Relaxed crystal structures

Co2GeAs (P21/c), relaxed in r2SCAN:
{"group": "P2_1/c", "cell": {"a": 6.816, "b": 5.852, "c": 5.185, "beta": 90}, "sites": [["Co", "4e", 0.1167, 0.2032, 0.4969], ["Co", "4e", 0.3663, 0.7007, 0.0002], ["Ge", "4e", 0.3795, 0.0887, 0.197], ["As", "4e", 0.1295, 0.5771, 0.3045]]}

Co2GeAs (P21/c), relaxed in PBEsol:
{"group": "P2_1/c", "cell": {"a": 6.789, "b": 5.802, "c": 5.176, "beta": 90}, "sites": [["Co", "4e", 0.1159, 0.2005, 0.4948], ["Co", "4e", 0.3657, 0.6985, 0.0018], ["Ge", "4e", 0.3792, 0.0914, 0.1969], ["As", "4e", 0.1293, 0.578, 0.3054]]}

Ca2Pd6As3 (P-62m), relaxed in r2SCAN:
{"group": "P-62m", "cell": {"a": 7.355, "c": 4.343}, "sites": [["Ca", "2c", "1/3", "2/3", 0], ["Pd", "3f", 0.2138, 0, 0], ["Pd", "3g", 0.7076, 0, 0.5], ["As", "3g", 0.373, 0, 0.5]]}

Ca2Pt6As3 (P-62m), relaxed in r2SCAN:
{"group": "P-62m", "cell": {"a": 7.384, "c": 4.317}, "sites": [["Ca", "2c", "1/3", "2/3", 0], ["Pt", "3f", 0.2134, 0, 0], ["Pt", "3g", 0.699, 0, 0.5], ["As", "3g", 0.3711, 0, 0.5]]}
